Relaxed point defects in Hf3MnCo8 (R3m)

Each is one defect in a periodic cell, named by the atoms that it adds and removes. Nearby atoms may have rearranged, and its site needn't be the most stable one. Unless it was free, the lattice is the bulk crystal's, which may come from another functional.

One Co vacancy (Co31Hf12Mn4, net moment 53.2 μB), relaxed in r2SCAN:
47
Lattice="9.6415 0 0 -4.8207 8.3498 0 4.8207 -2.7833 7.8925" pbc="T T T"
Hf 4.799 0.013 0.021
Hf 9.641 -0.006 0.022
Hf 2.415 4.178 0.022
Co 2.409 0.003 1.602
Co 7.233 -0.001 1.599
Co 1.212 2.083 1.584
Co 3.612 2.087 1.602
Co 6.033 2.089 1.591
Co 8.44 2.082 1.575
Co 0.007 4.175 1.575
Co 4.827 4.177 1.589
Co -1.203 6.256 1.591
Co 1.207 6.261 1.599
Co 3.621 6.259 1.595
Co 6.027 6.256 1.589
Hf 4.84 -0.011 3.023
Hf 9.644 -0.005 3.042
Hf 2.416 4.175 3.042
Hf 7.226 4.178 3.039
Co 2.445 1.371 3.608
Co 7.228 1.392 3.57
Co -0.001 5.569 3.57
Co 4.824 5.565 3.568
Hf 7.234 -1.393 4.204
Hf 12.053 -1.367 4.211
Hf 4.8 2.77 4.211
Hf 9.645 2.781 4.187
Co 4.774 -1.342 5.548
Co 5.96 0.711 5.548
Co 10.89 0.69 5.544
Co 2.437 2.749 5.544
Co 6.032 4.867 5.55
Co 9.648 -1.388 5.554
Co 8.437 0.696 5.552
Co 7.228 2.775 5.562
Co 1.205 4.87 5.552
Co 3.616 4.863 5.554
Co 8.442 4.877 5.562
Mn 7.22 -1.385 7.063
Mn 12.029 -1.439 7.093
Mn 4.85 2.826 7.093
Mn 9.658 2.774 7.067
Co 4.785 0.021 7.465
Co 9.651 0.005 7.504
Co 2.411 4.164 7.504
Co 7.237 4.171 7.521
Hf 2.43 1.38 7.878
